Relaxed point defects in Cd2Al6Te11 (P21)

Each is one defect in a periodic cell, named by the atoms that it adds and removes. Nearby atoms may have rearranged, and its site needn't be the most stable one. Unless it was free, the lattice is the bulk crystal's, which may come from another functional.

One interstitial Cd atom (Al24Cd9Te44, charge +2), relaxed in r2SCAN+rVV10:
77
Lattice="11.3188 -7.029 -0.0331 11.3188 7.029 -0.0331 -0.8529 0 15.3998" pbc="T T T"
Te 14.699 -2.381 0.647
Te 14.75 4.629 0.655
Te 12.317 -6.362 1.026
Cd 12.129 -3.565 0.958
Te 12.315 0.647 1.044
Cd 12.267 3.411 1.101
Te 7.366 -2.879 1.822
Cd 18.615 0.189 1.822
Cd 7.235 -0.071 2
Te 7.26 4.32 2.007
Te 15.925 0.88 2.339
Al 16.107 -3.58 2.428
Te 4.594 0.848 2.351
Al 16.233 3.487 2.433
Al -0.075 0.029 3.307
Al 11.259 -0.03 3.291
Te 11.315 -2.642 3.526
Te 11.316 4.432 3.55
Al 8.895 -3.545 3.83
Al 8.943 3.457 3.856
Te 8.903 0.856 4.038
Te 20.206 0.86 4.016
Al 3.928 0.021 4.737
Al 15.264 0.039 4.707
Te 15.204 4.364 4.746
Te 15.184 -2.659 4.755
Te 1.554 1.028 5.218
Te 12.872 1.02 5.185
Te 8.057 -2.471 6.124
Te 8.053 4.551 6.118
Al 5.685 -3.489 6.525
Te 5.742 0.837 6.513
Te 17.067 0.844 6.496
Al 5.678 3.525 6.507
Te 12.125 -2.631 7.439
Te 12.13 4.403 7.444
Al 0.597 -0.066 7.483
Al 11.917 -0.074 7.451
Te 9.582 -6.145 7.912
Al 9.791 -3.584 7.897
Te 9.586 0.888 7.93
Al 9.803 3.442 7.884
Te 4.647 -2.678 8.831
Te 15.974 -2.677 8.783
Al 4.707 0.01 8.817
Al 16.034 0.025 8.798
Te 13.663 1.03 9.228
Te 2.347 1.033 9.264
Te 8.829 -2.497 10.161
Te 8.843 4.548 10.168
Al 6.441 -3.476 10.627
Te 6.514 0.841 10.583
Te 17.821 0.858 10.563
Al 6.473 3.517 10.557
Te 12.823 -2.665 11.305
Te 12.871 4.354 11.32
Al 12.844 -0.041 11.531
Al 1.503 -0.049 11.559
Te 10.401 -6.148 11.78
Te 10.396 0.85 11.798
Al 10.462 -3.524 12.046
Al 10.509 3.457 11.964
Te 16.837 -2.605 12.8
Al 5.413 -0.049 12.84
Al 16.772 0.063 12.882
Te 5.739 -2.643 12.985
Cd 14.398 3.503 13.543
Cd 14.183 -3.59 13.577
Te 3.014 0.624 13.594
Te 14.329 0.66 13.568
Te 9.455 -2.895 14.33
Te 9.81 4.343 14.317
Cd 9.798 -0.135 14.375
Cd 20.943 0.177 14.37
Te 7.059 0.714 14.742
Te 18.314 1.094 14.655
Cd 7.252 3.463 14.841

One interstitial Al atom (Al25Cd8Te44, charge +3), relaxed in r2SCAN+rVV10:
77
Lattice="11.3188 -7.029 -0.0331 11.3188 7.029 -0.0331 -0.8529 0 15.3998" pbc="T T T"
Te 14.74 -2.299 0.68
Te 14.715 4.705 0.7
Cd 12.145 3.554 1.008
Te 12.377 -6.303 1.116
Te 12.334 0.755 1.084
Cd 12.264 -3.535 1.153
Al 7.313 1.263 1.829
Cd 18.611 0.141 1.92
Te 7.339 4.149 1.954
Te 7.265 -2.379 2.075
Te 15.953 0.937 2.336
Te 4.732 0.96 2.35
Al 16.129 -3.42 2.514
Al 16.209 3.553 2.45
Al 11.257 0.051 3.298
Al -0.04 0.048 3.375
Te 11.307 -2.556 3.615
Te 11.324 4.462 3.584
Al 8.888 -3.475 3.843
Te 8.807 0.931 3.969
Te 20.225 0.93 4.037
Al 8.922 3.594 3.997
Al 15.247 0.119 4.724
Te 15.171 -2.576 4.836
Al 4.015 0.067 4.773
Te 15.207 4.422 4.78
Te 1.627 1.083 5.23
Te 12.853 1.103 5.201
Te 8.069 -2.424 6.159
Te 8.043 4.669 6.231
Te 17.047 0.911 6.519
Al 5.691 -3.429 6.557
Te 5.773 0.922 6.577
Al 5.673 3.616 6.6
Te 12.155 -2.561 7.498
Al 0.654 -0.009 7.517
Al 11.935 -0.005 7.487
Te 12.15 4.46 7.476
Te 9.572 0.961 7.797
Te 9.633 -6.081 7.93
Al 9.824 -3.523 7.917
Al 9.816 3.521 7.957
Al 16.021 0.086 8.829
Te 4.663 -2.607 8.864
Te 15.966 -2.604 8.873
Al 4.742 0.086 8.889
Te 2.376 1.107 9.299
Te 13.659 1.114 9.27
Te 8.861 -2.416 10.197
Te 8.849 4.591 10.22
Al 6.489 -3.439 10.602
Te 17.847 0.911 10.577
Te 6.515 0.926 10.683
Al 6.455 3.627 10.692
Te 12.839 4.432 11.35
Te 12.886 -2.599 11.363
Al 1.533 0.027 11.589
Al 12.835 0.025 11.57
Te 10.404 -6.113 11.804
Te 10.403 0.957 11.79
Al 10.524 -3.505 11.992
Al 10.48 3.58 12.106
Al 16.743 0.032 12.839
Te 5.553 -2.548 12.899
Te 17.078 -2.56 13.019
Al 5.405 0.102 12.969
Cd 14.417 -3.449 13.572
Te 14.35 0.707 13.605
Cd 14.209 3.526 13.617
Te 2.988 0.74 13.656
Te 9.802 -2.661 14.358
Cd 21.224 -0.06 14.367
Cd 9.738 0.175 14.422
Te 9.469 4.22 14.39
Te 18.454 0.804 14.697
Te 7.068 1.113 14.707
Cd 7.228 -3.46 15.015

One interstitial Al atom (Al25Cd8Te44, charge +2, atomic moments summing to 0.4 μB), relaxed in r2SCAN+rVV10:
77
Lattice="11.3188 -7.029 -0.0331 11.3188 7.029 -0.0331 -0.8529 0 15.3998" pbc="T T T"
Te 14.766 -2.307 0.689
Te 14.72 4.719 0.677
Cd 12.147 3.574 1.002
Te 12.374 -6.304 1.108
Cd 12.286 -3.536 1.138
Te 12.359 0.775 1.069
Al 7.342 1.074 1.869
Te 7.377 4.083 1.882
Cd 18.583 -0.057 2.025
Te 7.268 -2.317 2.069
Te 4.691 0.92 2.398
Te 15.974 0.989 2.354
Al 16.182 -3.47 2.493
Al 16.206 3.598 2.459
Al 11.258 -6.938 3.34
Al 11.289 0.08 3.295
Te 11.338 -2.529 3.592
Te 11.321 4.5 3.571
Al 8.91 -3.41 3.834
Al 8.932 3.564 3.948
Te 20.229 1.012 4.026
Te 8.9 0.91 4.069
Al 15.266 0.146 4.722
Te 15.201 -2.551 4.797
Al 3.94 0.092 4.779
Te 15.186 4.44 4.789
Te 12.871 1.117 5.209
Te 1.567 1.113 5.265
Te 8.068 -2.392 6.164
Te 8.056 4.663 6.192
Al 5.692 -3.411 6.54
Te 5.748 0.934 6.536
Te 17.07 0.927 6.519
Al 5.68 3.627 6.57
Te 12.138 -2.552 7.49
Al 0.602 0.009 7.53
Al 11.927 0.007 7.479
Te 12.131 4.48 7.479
Al 9.807 -3.514 7.92
Te 9.584 0.967 7.907
Te 9.587 -6.069 7.982
Al 9.802 3.53 7.952
Al 4.724 0.101 8.846
Al 16.038 0.081 8.817
Te 4.665 -2.599 8.851
Te 15.972 -2.608 8.854
Te 2.355 1.102 9.304
Te 13.675 1.109 9.257
Te 8.856 -2.415 10.212
Te 8.837 4.599 10.219
Al 6.485 -3.452 10.589
Te 6.506 0.922 10.62
Te 17.846 0.902 10.587
Al 6.448 3.618 10.684
Te 12.881 -2.607 11.363
Te 12.835 4.425 11.351
Al 12.843 0.022 11.549
Al 1.541 0.021 11.605
Te 10.418 0.955 11.793
Te 10.413 -6.124 11.852
Al 10.519 -3.515 12.003
Al 10.472 3.58 12.105
Te 5.54 -2.564 12.871
Al 16.761 0.026 12.863
Al 5.45 0.09 12.916
Te 17.089 -2.575 13.018
Cd 14.422 -3.452 13.578
Te 3.034 0.735 13.636
Te 14.347 0.685 13.592
Cd 14.207 3.499 13.616
Te 9.793 -2.67 14.363
Cd 21.139 -0.042 14.414
Cd 9.749 0.169 14.416
Te 9.459 4.22 14.385
Te 7.08 1.053 14.66
Te 18.391 0.811 14.782
Cd 7.2 -3.447 15.01

Te in place of one Cd atom (Al24Cd7Te45, charge +4), relaxed in r2SCAN+rVV10:
76
Lattice="11.3188 -7.029 -0.0331 11.3188 7.029 -0.0331 -0.8529 0 15.3998" pbc="T T T"
Te 14.765 -2.422 0.618
Te 14.755 4.672 0.594
Te 12.231 -6.411 0.933
Cd 12.223 3.537 0.908
Cd 12.278 -3.636 1.027
Te 12.661 0.655 1.139
Cd 18.585 -0.014 1.746
Te 7.351 -2.913 1.802
Te 7.383 4.169 1.767
Cd 7.249 -0.111 2.007
Te 4.629 0.884 2.341
Te 15.764 0.891 2.309
Al 16.26 -3.534 2.411
Al 16.184 3.529 2.405
Al -0.087 -0.008 3.265
Al 11.362 -0.058 3.361
Te 11.335 -2.666 3.517
Te 11.358 4.396 3.476
Al 8.892 -3.567 3.812
Al 8.946 3.487 3.753
Te 20.164 0.828 3.985
Te 9.008 0.861 4.02
Te 15.237 -2.649 4.735
Al 3.96 0.049 4.715
Te 15.224 4.392 4.743
Al 15.267 0.032 4.751
Te 1.56 1.035 5.161
Te 12.886 1.069 5.251
Te 8.098 -2.446 6.107
Te 8.102 4.481 6.097
Te 17.148 0.874 6.433
Al 5.716 -3.454 6.515
Te 5.767 0.854 6.52
Al 5.695 3.534 6.528
Te 12.158 -2.654 7.418
Al 0.66 -0.034 7.446
Te 12.184 4.429 7.394
Al 12.114 -0.115 7.513
Te 9.617 -6.146 7.921
Al 9.802 -3.572 7.879
Al 9.842 3.655 7.963
Te 9.813 0.984 8.41
Te 4.677 -2.641 8.823
Te 15.996 -2.639 8.795
Al 4.722 0.046 8.822
Al 16.188 0.028 8.761
Te 2.363 1.082 9.245
Te 13.828 1.094 9.171
Te 8.837 -2.487 10.145
Te 8.802 4.671 10.177
Al 6.434 -3.453 10.639
Te 6.483 0.907 10.612
Te 17.877 0.895 10.586
Al 6.423 3.592 10.663
Te 12.87 -2.636 11.306
Te 10.362 0.948 11.258
Te 12.91 4.444 11.29
Al 12.926 -0.02 11.389
Al 1.571 0.039 11.579
Te 10.439 -6.072 11.859
Al 10.526 3.631 11.927
Al 10.5 -3.447 12.002
Al 5.49 -0.046 12.898
Al 16.787 0.005 12.873
Te 5.816 -2.632 13.023
Te 17.118 -2.607 13.002
Cd 14.457 -3.491 13.494
Te 14.303 0.7 13.484
Cd 14.441 3.542 13.495
Te 3.09 0.704 13.623
Te 9.505 3.996 14.261
Te 9.498 -2.806 14.402
Cd 20.817 -0.177 14.358
Te 9.711 -0.012 14.529
Te 18.32 1.118 14.654
Te 7.033 1.022 14.809

Te in place of one Cd atom (Al24Cd7Te45, charge +2), relaxed in r2SCAN+rVV10:
76
Lattice="11.3188 -7.029 -0.0331 11.3188 7.029 -0.0331 -0.8529 0 15.3998" pbc="T T T"
Te 14.765 -2.407 0.617
Te 14.773 4.659 0.622
Te 12.288 -6.388 0.949
Cd 12.233 3.512 0.923
Cd 12.25 -3.602 0.988
Te 12.607 0.673 1.12
Te 7.393 -2.853 1.776
Cd 18.659 0.013 1.761
Te 7.388 4.195 1.782
Cd 7.27 -0.039 1.905
Te 15.975 0.895 2.338
Al 16.265 -3.519 2.408
Te 4.637 0.899 2.368
Al 16.258 3.515 2.401
Al -0.046 0.011 3.266
Al 11.325 -0.01 3.303
Te 11.339 -2.625 3.493
Te 11.353 4.413 3.478
Al 8.912 -3.544 3.783
Al 8.937 3.505 3.763
Te 8.968 0.881 4.002
Te 20.227 0.863 3.951
Te 15.254 -2.631 4.734
Al 3.967 0.055 4.729
Al 15.31 0.056 4.712
Te 15.252 4.393 4.728
Te 1.573 1.04 5.18
Te 12.909 1.055 5.203
Te 8.105 -2.453 6.094
Te 8.104 4.523 6.101
Al 5.725 -3.456 6.516
Te 5.77 0.862 6.531
Te 17.126 0.876 6.476
Al 5.712 3.549 6.523
Te 12.157 -2.639 7.411
Al 0.629 -0.042 7.449
Te 12.178 4.425 7.398
Al 12.039 -0.087 7.467
Te 9.61 -6.148 7.912
Al 9.815 -3.592 7.865
Al 9.845 3.557 7.924
Te 9.757 0.953 8.252
Te 4.686 -2.644 8.825
Te 16.01 -2.644 8.796
Al 4.72 0.049 8.83
Al 16.131 0.038 8.788
Te 13.757 1.053 9.211
Te 2.348 1.052 9.252
Te 8.859 -2.504 10.141
Te 8.845 4.59 10.184
Al 6.455 -3.457 10.637
Te 6.475 0.89 10.619
Te 17.868 0.887 10.575
Al 6.449 3.58 10.656
Te 12.891 -2.657 11.324
Te 12.872 4.383 11.313
Al 12.885 -0.039 11.481
Te 10.348 0.85 11.509
Al 1.503 -0.016 11.558
Te 10.401 -6.124 11.868
Al 10.522 -3.504 11.998
Al 10.506 3.522 12.005
Al 5.421 -0.034 12.901
Al 16.82 0.018 12.883
Te 5.797 -2.623 13.006
Te 17.11 -2.594 12.979
Cd 14.466 -3.528 13.515
Te 14.349 0.692 13.517
Cd 14.441 3.535 13.513
Te 3.003 0.668 13.578
Te 9.52 -2.802 14.34
Te 9.488 4.031 14.317
Cd 20.875 -0.16 14.382
Te 9.655 0.053 14.561
Te 18.365 1.128 14.648
Te 6.813 1.156 14.743

Te in place of one Cd atom (Al24Cd7Te45, charge +3, atomic moments summing to 0.6 μB), relaxed in r2SCAN+rVV10:
76
Lattice="11.3188 -7.029 -0.0331 11.3188 7.029 -0.0331 -0.8529 0 15.3998" pbc="T T T"
Te 14.761 -2.415 0.62
Te 14.765 4.66 0.615
Te 12.258 -6.407 0.941
Cd 12.229 3.516 0.915
Cd 12.263 -3.628 1.004
Te 12.632 0.657 1.11
Te 7.38 -2.878 1.787
Cd 18.618 -0.002 1.761
Te 7.384 4.18 1.776
Cd 7.255 -0.07 1.933
Te 15.895 0.89 2.333
Al 16.26 -3.529 2.41
Te 4.628 0.889 2.352
Al 16.232 3.516 2.404
Al -0.067 -0.002 3.266
Al 11.344 -0.036 3.316
Te 11.341 -2.646 3.5
Te 11.357 4.399 3.478
Al 8.907 -3.556 3.795
Al 8.944 3.489 3.753
Te 20.198 0.846 3.967
Te 8.988 0.864 3.999
Te 15.247 -2.64 4.737
Al 3.968 0.045 4.72
Al 15.296 0.044 4.734
Te 15.238 4.386 4.733
Te 1.574 1.037 5.165
Te 12.897 1.058 5.219
Te 8.101 -2.449 6.098
Te 8.11 4.49 6.1
Al 5.72 -3.456 6.516
Te 5.772 0.856 6.524
Te 17.142 0.874 6.459
Al 5.705 3.54 6.528
Te 12.153 -2.641 7.414
Al 0.649 -0.03 7.444
Te 12.182 4.433 7.396
Al 12.088 -0.097 7.492
Te 9.62 -6.143 7.919
Al 9.805 -3.577 7.871
Al 9.848 3.616 7.956
Te 9.806 0.976 8.385
Te 4.678 -2.641 8.824
Te 16.003 -2.64 8.797
Al 4.722 0.049 8.823
Al 16.166 0.034 8.778
Te 2.357 1.071 9.246
Te 13.8 1.076 9.192
Te 8.847 -2.493 10.142
Te 8.82 4.637 10.187
Al 6.441 -3.449 10.639
Te 6.476 0.9 10.615
Te 17.873 0.896 10.587
Al 6.433 3.588 10.662
Te 12.882 -2.645 11.313
Te 12.888 4.411 11.303
Al 12.901 -0.029 11.433
Te 10.338 0.891 11.38
Al 1.529 0.012 11.564
Te 10.414 -6.1 11.862
Al 10.512 -3.478 11.995
Al 10.512 3.576 11.969
Al 5.438 -0.034 12.896
Al 16.802 0.016 12.884
Te 5.805 -2.62 13.016
Te 17.113 -2.598 12.993
Cd 14.461 -3.509 13.508
Te 14.322 0.699 13.498
Cd 14.442 3.543 13.507
Te 3.029 0.684 13.6
Te 9.495 4.013 14.293
Te 9.514 -2.809 14.362
Cd 20.841 -0.168 14.371
Te 9.681 0.012 14.557
Te 18.341 1.126 14.658
Te 6.899 1.107 14.757

Te in place of one Al atom (Al23Cd8Te45, charge +1), relaxed in r2SCAN+rVV10:
76
Lattice="11.3188 -7.029 -0.0331 11.3188 7.029 -0.0331 -0.8529 0 15.3998" pbc="T T T"
Te 14.711 4.628 0.633
Te 14.761 -2.406 0.653
Te 1.115 0.685 0.754
Cd 12.205 3.36 0.812
Cd 12.175 -3.492 0.891
Te 12.285 0.575 0.98
Te 7.344 -2.833 1.741
Cd 18.533 -0.006 1.729
Cd 7.285 0.001 1.767
Te 7.391 4.183 1.774
Te 15.898 0.916 2.304
Al 16.27 -3.53 2.418
Te 4.637 0.891 2.401
Al 16.232 3.523 2.402
Al 11.242 -0.067 3.242
Te -0.03 0.025 3.213
Te 11.294 -2.705 3.505
Te 11.37 4.158 3.46
Al 8.819 -3.503 3.778
Al 8.867 3.431 3.787
Te 8.873 0.812 3.97
Te 19.92 0.918 4.022
Te 15.278 -2.619 4.739
Al 15.288 0.068 4.675
Te 3.938 -2.611 4.78
Al 4.083 0.075 4.801
Te 12.865 0.987 5.148
Te 1.814 1.209 5.449
Te 8.083 -2.455 6.13
Te 8.125 4.565 6.094
Al 5.705 -3.455 6.547
Te 17.06 0.881 6.498
Al 5.744 3.576 6.534
Te 5.87 0.881 6.594
Te 12.181 4.431 7.374
Te 12.167 -2.617 7.463
Al 11.957 -0.058 7.461
Al 0.682 -0.037 7.543
Te 9.634 -6.135 7.856
Al 9.828 -3.573 7.901
Te 9.634 0.91 7.907
Al 9.856 3.469 7.897
Te 16.034 -2.644 8.808
Al 16.064 0.049 8.824
Te 4.688 -2.64 8.859
Al 4.776 0.051 8.875
Te 13.689 1.051 9.239
Te 2.406 1.055 9.331
Te 8.879 -2.474 10.165
Te 8.889 4.549 10.164
Te 6.551 0.879 10.637
Te 17.861 0.888 10.566
Al 6.487 -3.449 10.656
Al 6.497 3.569 10.654
Te 12.885 -2.631 11.361
Te 12.874 4.392 11.353
Al 1.563 -0.021 11.63
Al 12.872 -0.01 11.567
Te 10.457 -6.112 11.757
Te 10.451 0.896 11.839
Al 10.515 -3.49 12.073
Al 10.51 3.518 12.077
Al 16.858 0.001 12.895
Te 5.799 -2.615 13.017
Te 17.132 -2.609 12.975
Al 5.528 -0.005 12.952
Cd 14.474 -3.491 13.529
Cd 14.465 3.519 13.524
Te 3.084 0.695 13.625
Te 14.417 0.683 13.554
Cd 20.873 -0.079 14.223
Te 9.44 -2.873 14.326
Te 9.448 4.163 14.334
Cd 9.57 -0.068 14.386
Te 7.038 1.137 14.699
Te 18.371 1.125 14.672

Cd in place of one Te atom (Al24Cd9Te43, charge -2), relaxed in r2SCAN+rVV10:
76
Lattice="11.3188 -7.029 -0.0331 11.3188 7.029 -0.0331 -0.8529 0 15.3998" pbc="T T T"
Te 14.722 -2.385 0.64
Te 14.73 4.598 0.63
Cd 12.163 -3.54 0.948
Cd 12.154 3.48 0.91
Te 12.259 -6.344 0.998
Te 12.253 0.676 1.061
Te 7.347 -2.797 1.803
Cd 18.652 -0.017 1.781
Te 7.364 4.181 1.808
Cd 7.227 0.067 1.868
Te 4.544 0.888 2.123
Te 15.986 0.856 2.301
Al 16.22 -3.56 2.414
Al 16.236 3.457 2.405
Al -0.025 0.047 3.333
Al 11.169 0.042 3.31
Te 11.289 -2.581 3.517
Te 11.33 4.436 3.464
Al 8.867 -3.49 3.798
Al 8.907 3.564 3.826
Te 20.217 0.923 3.938
Te 8.796 0.929 4.071
Al 4.245 0.013 4.619
Al 15.271 0.013 4.656
Te 15.195 4.317 4.669
Te 15.365 -2.626 4.775
Te 1.715 0.977 5.129
Te 12.87 1.031 5.166
Te 8.004 -2.45 6.126
Te 8.257 4.805 6.079
Cd 5.787 0.93 6.444
Al 5.61 -3.472 6.543
Te 17.028 0.873 6.493
Al 6.007 3.479 6.477
Te 12.124 -2.578 7.433
Al 0.776 0.004 7.439
Al 11.91 -0.022 7.444
Te 12.223 4.448 7.455
Al 9.858 3.551 7.844
Te 9.726 -6.098 7.883
Al 9.799 -3.54 7.88
Te 9.583 0.982 7.909
Te 16.119 -2.625 8.734
Al 5.009 -0.03 8.689
Al 16.074 0.019 8.831
Te 4.694 -2.745 8.926
Te 2.535 0.989 9.238
Te 13.679 1.032 9.237
Te 8.876 -2.495 10.182
Te 8.881 4.536 10.17
Te 17.879 0.843 10.59
Al 6.474 3.531 10.631
Al 6.49 -3.504 10.675
Te 6.557 0.862 10.722
Te 12.909 -2.658 11.338
Te 12.884 4.385 11.357
Al 1.608 -0.002 11.504
Al 12.879 -0.035 11.55
Te 10.493 -6.131 11.826
Te 10.472 0.896 11.859
Al 10.539 -3.51 12.067
Al 10.516 3.53 12.065
Al 16.862 -0.039 12.908
Te 5.809 -2.619 13.027
Te 17.111 -2.644 12.969
Al 5.545 0.011 12.99
Te 14.417 0.669 13.538
Cd 14.471 3.519 13.522
Cd 14.45 -3.537 13.556
Te 3.066 0.653 13.575
Te 9.487 -2.853 14.322
Te 9.462 4.188 14.317
Cd 9.613 -0.052 14.42
Cd 20.926 -0.037 14.352
Te 18.358 1.11 14.671
Te 7.07 1.1 14.765

Cd in place of one Te atom (Al24Cd9Te43, charge -4), loosely relaxed in r2SCAN+rVV10:
76
Lattice="11.3188 -7.029 -0.0331 11.3188 7.029 -0.0331 -0.8529 0 15.3998" pbc="T T T"
Te 14.756 -2.405 0.614
Te 14.746 4.628 0.661
Cd 12.21 -3.561 0.919
Cd 12.162 3.511 0.945
Te 12.288 -6.363 1.037
Te 12.337 0.694 0.967
Te 7.352 -2.803 1.786
Cd 7.108 0.049 1.813
Cd 18.602 -0.032 1.767
Te 7.346 4.175 1.812
Te 15.976 0.922 2.332
Al 16.195 -3.531 2.477
Te 4.565 0.912 2.549
Al 16.232 3.529 2.501
Al 11.338 -0.001 3.235
Al -0.007 0.055 3.395
Te 11.345 -2.623 3.491
Te 11.301 4.436 3.504
Al 8.917 -3.537 3.732
Te 8.962 0.903 3.839
Te 20.194 0.878 3.914
Al 8.871 3.57 3.859
Al 15.293 -0.017 4.662
Te 15.276 -2.61 4.764
Te 4.018 -2.485 4.767
Te 1.618 0.991 5.215
Te 12.908 1.06 5.151
Al 4.518 0.467 5.327
Te 8.083 -2.622 6.106
Te 7.886 4.413 6.127
Cd 7.215 0.348 6.353
Al 5.6 -3.512 6.548
Te 17.023 0.853 6.51
Al 5.602 2.582 6.537
Te 12.153 -2.618 7.402
Al 11.989 -0.058 7.415
Al 0.653 0.019 7.478
Te 12.096 4.449 7.461
Al 9.736 3.555 7.816
Te 9.58 -6.145 7.914
Al 9.842 -3.605 7.935
Al 4.92 0.469 7.965
Te 9.691 0.937 8.019
Te 16.051 -2.605 8.758
Te 4.763 -2.524 8.802
Al 16.069 -0.011 8.857
Te 2.387 1.015 9.235
Te 13.686 1.078 9.221
Te 8.864 -2.483 10.181
Te 8.83 4.532 10.174
Te 6.379 0.925 10.543
Al 6.407 -3.427 10.585
Te 17.857 0.912 10.587
Al 6.391 3.55 10.615
Te 12.869 -2.63 11.336
Te 12.859 4.41 11.364
Al 1.565 0.036 11.495
Al 12.858 -0.002 11.522
Te 10.445 -6.112 11.89
Te 10.448 0.919 11.887
Al 10.504 -3.488 12.078
Al 10.486 3.559 12.054
Al 16.853 -0.009 12.879
Al 5.529 0.073 12.85
Te 5.787 -2.563 12.969
Te 17.123 -2.608 12.985
Cd 14.471 -3.524 13.513
Te 14.408 0.706 13.506
Cd 14.462 3.566 13.535
Te 3.057 0.672 13.569
Te 9.478 -2.832 14.348
Te 9.464 4.2 14.335
Cd 9.564 -0.023 14.445
Cd 20.911 -0.016 14.419
Te 7.003 1.1 14.732
Te 18.328 1.123 14.676

Cd in place of one Te atom (Al24Cd9Te43, charge +1, atomic moments summing to 0.4 μB), relaxed in r2SCAN+rVV10:
76
Lattice="11.3188 -7.029 -0.0331 11.3188 7.029 -0.0331 -0.8529 0 15.3998" pbc="T T T"
Te 14.727 -2.381 0.633
Te 14.739 4.652 0.624
Cd 12.172 -3.561 0.876
Cd 12.18 3.488 0.907
Te 12.324 -6.357 0.97
Te 12.307 0.681 0.959
Te 7.365 -2.829 1.766
Cd 7.303 0.007 1.836
Cd 18.608 0.009 1.762
Te 7.364 4.196 1.791
Te 4.647 0.896 2.349
Te 15.941 0.892 2.339
Al 16.235 -3.519 2.393
Al 16.239 3.503 2.383
Al -0.057 0.002 3.244
Al 11.255 -0.005 3.211
Te 11.33 -2.626 3.445
Te 11.333 4.408 3.481
Al 8.917 -3.542 3.736
Al 8.921 3.488 3.759
Te 20.219 0.869 3.923
Te 8.921 0.872 4.037
Te 15.211 -2.639 4.721
Al 3.974 0.035 4.701
Al 15.255 0.056 4.7
Te 15.248 4.377 4.728
Te 1.568 0.968 5.191
Te 12.826 0.973 5.203
Te 8.128 -2.487 6.084
Te 8.054 4.527 6.086
Al 5.734 -3.461 6.502
Te 5.768 0.872 6.514
Te 17.094 0.871 6.458
Al 5.668 3.561 6.509
Te 12.202 -2.812 7.371
Te 12.075 4.321 7.425
Al 12.01 -0.276 7.458
Al 0.618 -0.135 7.46
Al 9.831 -3.673 7.843
Te 9.599 -6.219 7.906
Al 9.685 3.536 7.977
Cd 9.923 0.93 8.735
Te 4.703 -2.639 8.814
Te 16.015 -2.626 8.805
Al 4.742 0.055 8.818
Al 16.126 0.06 8.788
Te 2.356 1.012 9.24
Te 13.72 1.006 9.179
Te 8.927 -2.477 10.085
Te 8.837 4.658 10.244
Te 6.557 0.926 10.55
Al 6.503 -3.414 10.614
Te 17.869 0.924 10.571
Al 6.46 3.62 10.672
Te 12.911 -2.62 11.325
Te 12.892 4.409 11.332
Al 12.926 -0.001 11.524
Al 1.566 0.001 11.586
Te 10.475 -6.088 11.848
Te 10.475 0.961 11.756
Al 10.55 -3.466 12.055
Al 10.523 3.617 12.092
Al 5.575 0.01 12.918
Al 16.851 0.03 12.901
Te 5.832 -2.596 12.978
Te 17.109 -2.585 12.994
Cd 14.457 -3.491 13.538
Te 14.402 0.717 13.542
Cd 14.477 3.561 13.521
Te 3.129 0.699 13.552
Te 9.464 -2.837 14.29
Te 9.457 4.2 14.342
Cd 9.547 -0.058 14.44
Cd 20.914 -0.019 14.378
Te 7.039 1.15 14.716
Te 18.354 1.145 14.674

Cd in place of one Te atom (Al24Cd9Te43, charge -3, atomic moments summing to 0.4 μB), loosely relaxed in r2SCAN+rVV10:
76
Lattice="11.3188 -7.029 -0.0331 11.3188 7.029 -0.0331 -0.8529 0 15.3998" pbc="T T T"
Te 14.775 -2.443 0.64
Te 14.754 4.645 0.659
Cd 12.201 -3.558 0.92
Cd 12.174 3.508 0.94
Te 12.327 0.688 0.972
Te 1.023 0.671 1.066
Te 7.352 -2.812 1.781
Cd 7.131 0.035 1.762
Cd 18.605 -0.02 1.755
Te 7.35 4.178 1.809
Te 15.972 0.916 2.342
Al 16.22 -3.524 2.515
Al 16.23 3.532 2.492
Te 4.661 0.911 2.777
Al 11.341 -0.006 3.245
Al 0.011 0.042 3.367
Te 11.35 -2.627 3.496
Te 11.309 4.429 3.508
Al 8.924 -3.543 3.728
Te 8.952 0.899 3.829
Al 8.875 3.567 3.85
Te 20.218 0.869 3.902
Al 15.305 -0.003 4.684
Te 15.272 -2.616 4.795
Te 3.992 -2.518 4.782
Te 1.602 0.998 5.232
Te 12.912 1.056 5.159
Al 4.394 0.344 5.463
Te 8.087 -2.611 6.095
Te 7.869 4.399 6.129
Cd 7.215 0.373 6.352
Al 5.617 -3.511 6.541
Te 17.056 0.852 6.505
Al 5.558 2.7 6.582
Te 12.15 -2.621 7.407
Al 11.986 -0.064 7.415
Te 12.091 4.445 7.445
Al 0.624 0.009 7.48
Al 9.735 3.552 7.823
Te 9.565 -6.144 7.925
Al 9.837 -3.604 7.931
Al 4.841 0.445 7.995
Te 9.684 0.936 8.013
Te 16.024 -2.599 8.769
Te 4.766 -2.499 8.783
Al 16.065 0.008 8.831
Te 2.37 1.033 9.22
Te 13.684 1.077 9.218
Te 8.868 -2.481 10.175
Te 8.841 4.546 10.171
Te 6.376 0.941 10.421
Al 6.416 -3.426 10.568
Te 17.842 0.91 10.569
Al 6.405 3.578 10.599
Te 12.868 -2.625 11.342
Te 12.86 4.406 11.355
Al 1.561 0.025 11.491
Al 12.861 0.002 11.53
Te 10.451 -6.111 11.881
Te 10.446 0.92 11.883
Al 10.504 -3.487 12.082
Al 10.489 3.559 12.062
Al 5.52 0.056 12.768
Te 5.794 -2.565 12.947
Al 16.855 -0.004 12.878
Te 17.13 -2.608 12.972
Cd 14.477 -3.514 13.513
Te 3.079 0.676 13.531
Te 14.41 0.704 13.517
Cd 14.465 3.566 13.535
Te 9.467 4.203 14.34
Te 9.472 -2.83 14.35
Cd 9.556 -0.02 14.443
Cd 20.941 -0.014 14.424
Te 6.976 1.107 14.664
Te 18.348 1.125 14.665
